Relaxed surfaces of CaAg2S2 (I41/amd)

Miller indices refer to the conventional cell with roughly a = 5.8 Å, c = 12.6 Å. A slab's termination, or an adsorbate's site, needn't be the most stable one. Unless it was free, the lattice is the bulk crystal's, which may come from another functional.

A (100) slab (32 Ag, 16 Ca and 32 S atoms), relaxed in r2SCAN with the first 36 atoms held:
80
Lattice="11.6947 0 0 0 12.6285 0 0 0 26.7147" pbc="T T F"
Ag 0 0 11.896
Ag 2.924 0 11.896
Ag 5.847 0 11.896
Ag 8.771 0 11.896
S 1.462 1.906 11.896
S 7.309 1.906 11.896
Ca 1.462 4.736 11.896
Ca 7.309 4.736 11.896
S 4.386 5.063 11.896
S 10.233 5.063 11.896
S 1.462 7.566 11.896
S 7.309 7.566 11.896
Ca 4.386 7.893 11.896
Ca 10.233 7.893 11.896
S 4.386 10.723 11.896
S 10.233 10.723 11.896
Ag 4.386 3.157 13.357
Ag 10.233 3.157 13.357
Ag 1.462 9.471 13.357
Ag 7.309 9.471 13.357
S 4.386 1.251 14.819
S 10.233 1.251 14.819
Ca 1.462 1.579 14.819
Ca 7.309 1.579 14.819
S 1.462 4.409 14.819
S 7.309 4.409 14.819
Ag 0 6.314 14.819
Ag 2.924 6.314 14.819
Ag 5.847 6.314 14.819
Ag 8.771 6.314 14.819
S 4.386 8.22 14.819
S 10.233 8.22 14.819
Ca 4.386 11.05 14.819
Ca 10.233 11.05 14.819
S 1.462 11.377 14.819
S 7.309 11.377 14.819
S 4.386 1.365 8.592
S 7.309 11.264 8.592
Ag 4.269 3.972 8.688
Ag 7.425 8.656 8.688
S 10.221 1.284 8.949
Ag 8.754 6.134 8.936
Ag 0 6.314 8.928
Ag 5.847 6.314 8.887
Ag 2.94 6.494 8.936
S 1.474 11.344 8.949
Ca 7.364 1.474 9.041
S 7.15 4.317 8.999
S 1.601 4.481 9
S 10.094 8.148 9
S 4.544 8.312 8.999
Ca 4.33 11.155 9.041
Ca 1.399 1.522 9.092
Ca 10.296 11.106 9.092
Ag 10.213 3.354 10.167
Ag 1.482 9.274 10.167
Ag 4.405 2.281 10.859
Ag 7.29 10.348 10.859
Ag 10.252 4.034 15.856
Ag 1.443 8.595 15.856
Ag 4.366 2.96 16.547
Ag 7.329 9.669 16.547
Ca 7.246 4.792 17.622
Ca 4.449 7.836 17.622
S 7.448 1.833 17.715
S 1.303 1.997 17.715
Ca 1.517 4.84 17.674
Ca 10.178 7.788 17.674
S 10.392 10.631 17.715
S 4.247 10.795 17.715
Ag 0 0 17.828
Ag 5.847 0 17.787
Ag 2.907 0.18 17.779
S 4.374 5.03 17.765
S 7.321 7.598 17.765
Ag 8.788 12.449 17.779
Ag 10.117 2.342 18.027
Ag 1.578 10.286 18.027
S 10.233 4.949 18.123
S 1.461 7.679 18.123

A (100) slab (16 Ag, 8 Ca and 16 S atoms), relaxed in r2SCAN with the first 20 atoms held:
40
Lattice="5.8474 0 0 0 12.6285 0 0 0 25.2529" pbc="T T F"
Ag 4.386 3.157 10.434
Ag 1.462 9.471 10.434
Ag 0 0 11.896
Ag 2.924 0 11.896
S 1.462 1.906 11.896
Ca 1.462 4.736 11.896
S 4.386 5.063 11.896
S 1.462 7.566 11.896
Ca 4.386 7.893 11.896
S 4.386 10.723 11.896
Ag 4.386 3.157 13.357
Ag 1.462 9.471 13.357
S 4.386 1.251 14.819
Ca 1.462 1.579 14.819
S 1.462 4.409 14.819
Ag 0 6.314 14.819
Ag 2.924 6.314 14.819
S 4.386 8.22 14.819
Ca 4.386 11.05 14.819
S 1.462 11.377 14.819
Ag 4.386 3.951 7.891
Ag 1.462 8.677 7.891
Ag 0 6.314 8.517
Ag 2.924 6.314 8.517
S 1.462 4.4 8.603
S 4.386 8.229 8.603
S 4.386 1.439 8.679
S 1.462 11.19 8.679
Ca 1.462 1.499 9.12
Ca 4.386 11.13 9.12
Ag 4.386 2.691 16.878
Ag 1.462 9.938 16.878
S 1.462 1.912 17.634
Ca 1.462 4.827 17.597
Ca 4.386 7.802 17.597
S 4.386 10.717 17.634
Ag 0 0 17.739
Ag 2.924 0 17.739
S 4.386 5.009 17.65
S 1.462 7.62 17.65

A (110) slab (12 Ag, 6 Ca and 12 S atoms), relaxed in r2SCAN:
30
Lattice="7.5476 0 0 -3.0174 6.9182 0 0 0 27.4241" pbc="T T F"
S 4.499 2.562 7.831
Ag 5.267 4.764 7.903
S 1.469 0.007 8.519
Ca -0.634 1.714 8.87
Ag 2.648 3.293 9.184
Ag 3.751 0.35 9.311
S 0.526 3.725 10.396
S 2.863 6.78 10.594
Ca -2.068 5.42 10.81
Ag 1.6 1.856 11.5
Ag 4.862 1.78 11.622
Ca 1.653 5.253 12.574
S 4.045 3.757 12.685
S -0.694 6.854 12.776
Ag 0.117 0.193 13.65
Ag -1.391 3.652 13.774
S 0.814 3.395 14.648
S 5.553 0.298 14.739
Ca 3.162 1.794 14.851
Ag 3.353 5.239 15.802
Ag 0.091 5.315 15.924
Ca -0.56 1.961 16.614
S 4.371 3.321 16.83
S 2.035 0.265 17.028
Ag 2.242 3.809 18.113
Ag 1.14 6.752 18.24
Ca -2.143 5.173 18.554
S -0.04 3.466 18.905
Ag 6.776 1.305 19.521
S 2.991 6.021 19.593

A (103) slab (32 Ag, 16 Ca and 32 S atoms), relaxed in r2SCAN with the first 34 atoms held:
80
Lattice="11.1959 0 0 3.0539 11.2889 0 0 0 28.6853" pbc="T T F"
S 9.737 4.938 11.942
S 11.264 10.582 11.942
Ca 9.158 2.066 12.207
Ca 10.685 7.71 12.207
Ag 5.595 1.515 12.634
Ag 6.359 4.337 12.634
Ag 11.957 4.337 12.634
Ag 7.122 7.16 12.634
Ag 7.886 9.982 12.634
Ag 13.484 9.982 12.634
Ca 2.033 0.964 13.062
Ca 3.56 6.609 13.062
S 2.981 3.737 13.327
S 4.508 9.381 13.327
S 7.052 2.636 14.181
S 8.579 8.28 14.181
Ag 9.666 4.957 14.343
Ag 11.193 10.601 14.343
S 10.754 1.634 14.504
S 12.281 7.278 14.504
S 3.629 0.533 15.358
S 5.156 6.177 15.358
Ca 4.577 3.305 15.624
Ca 6.104 8.95 15.624
Ag 1.014 2.754 16.051
Ag 1.778 5.577 16.051
Ag 7.376 5.577 16.051
Ag 2.541 8.399 16.051
Ag 3.305 11.221 16.051
Ag 8.903 11.221 16.051
Ca 8.648 2.204 16.478
Ca 10.175 7.848 16.478
S 9.596 4.976 16.743
S 11.123 10.621 16.743
S 10.006 4.532 7.744
S 11.76 10.812 7.759
Ag 9.121 2.12 8.075
S 3.128 3.67 8.478
S 4.851 9.286 8.523
Ca 2.412 0.817 9.021
Ca 3.876 6.539 9.01
Ag 11.339 6.086 9.104
Ag 12.234 8.825 9.105
Ag 5.272 3.08 9.299
Ag 11.37 3.304 9.344
Ag 7.049 8.685 9.264
Ag 10.386 0.014 9.415
Ca 8.229 5.285 9.703
Ca 9.807 11.007 9.693
S 9.27 8.082 9.815
S 7.426 2.529 10.058
S 13.021 7.077 10.642
S 0.494 1.417 10.856
Ag 2.978 3.743 10.895
Ag 4.694 9.32 10.925
S 4.189 0.364 11.026
S 5.665 6.05 11.046
S 3.998 9.509 17.64
S 2.42 3.905 17.66
Ag 3.631 0.526 17.79
S 6.116 2.853 17.829
Ag 4.97 6.238 17.761
S 7.839 8.482 18.043
S 10.38 1.741 18.627
S 11.59 7.477 18.87
Ca 11.052 4.552 18.992
Ca 12.631 10.273 18.983
Ag 6.435 0.966 19.342
Ag 7.419 4.256 19.27
Ag 1.337 1.19 19.386
Ag 2.614 6.873 19.422
Ag 8.625 6.733 19.58
Ag 9.52 9.472 19.581
Ca 4.198 3.452 19.664
Ca 5.788 9.02 19.676
S 3.481 0.6 20.207
S 4.813 6.273 20.163
Ag 8.685 2.15 20.61
S 9.1 4.747 20.926
S 10.854 11.027 20.942

A (211) slab (32 Ag, 16 Ca and 32 S atoms), relaxed in r2SCAN with the first 34 atoms held:
80
Lattice="11.1959 0 0 -1.0143 15.061 0 0 0 25.2628" pbc="T T F"
Ca 10.434 5.622 11.031
Ca 9.927 13.153 11.031
S 5.274 1.595 11.097
S 4.767 9.126 11.097
Ag 3.054 2.476 11.351
Ag 8.652 2.476 11.351
Ag 2.8 6.241 11.351
Ag 2.547 10.006 11.351
Ag 8.145 10.006 11.351
Ag 2.293 13.772 11.351
S 0.834 3.357 11.605
S 0.327 10.887 11.605
Ca 6.363 6.86 11.671
Ca 5.856 14.391 11.671
S 7.959 4.595 12.245
S 7.452 12.125 12.245
Ag 0.763 1.187 12.631
Ag 0.256 8.717 12.631
S 4.257 5.309 13.018
S 3.75 12.839 13.018
Ca 5.853 3.043 13.592
Ca 5.346 10.574 13.592
S 0.186 6.547 13.658
S -0.321 14.077 13.658
Ag 9.415 3.662 13.912
Ag 3.564 7.428 13.912
Ag 9.162 7.428 13.912
Ag 8.908 11.193 13.912
Ag 3.057 14.958 13.912
Ag 8.655 14.958 13.912
S 7.449 0.778 14.166
Ca 1.782 4.281 14.232
S 6.942 8.308 14.166
Ca 1.275 11.812 14.232
S 1.939 10.203 7.787
S 2.716 2.783 7.968
S 9.988 4.205 8.428
Ag 0.654 12.322 8.389
Ag 1.47 4.847 8.529
Ag 3.449 11.87 8.501
Ag 8.568 2.234 8.645
Ag 4.261 4.507 8.639
Ag 7.808 5.197 8.649
Ag 7.337 12.782 8.609
Ca 3.527 8.191 8.739
S 9.369 11.593 8.696
S 5.718 6.403 8.848
Ca 4.188 0.639 8.853
S 5.077 13.534 9.018
Ag 6.879 8.772 9.105
Ca 0.392 1.887 9.303
Ca -0.315 9.415 9.276
S 0.815 14.506 9.589
S 1.275 7.014 9.654
S 9.221 0.374 10.223
Ag 5.645 11.225 10.156
S 8.84 7.874 10.428
S 3.376 2.029 14.835
S 2.995 9.53 15.039
Ag 5.557 13.739 15.106
S 10.941 2.889 15.609
S 10.387 10.459 15.673
Ca 1.335 0.488 15.987
Ca 0.628 8.017 15.96
Ag 5.337 1.132 16.158
S 6.124 11.431 16.245
S 6.498 3.5 16.415
Ca 8.028 9.264 16.409
Ca 8.689 1.713 16.524
Ag 4.408 4.707 16.614
Ag 7.955 5.397 16.624
Ag 3.648 7.67 16.618
S 1.832 13.372 16.567
Ag 10.746 5.057 16.734
Ag 3.864 12.182 16.654
S 2.228 5.699 16.835
Ag 7.753 13.094 16.762
Ag -0.648 12.643 16.874
S 9.5 7.12 17.295
S 9.263 14.761 17.476
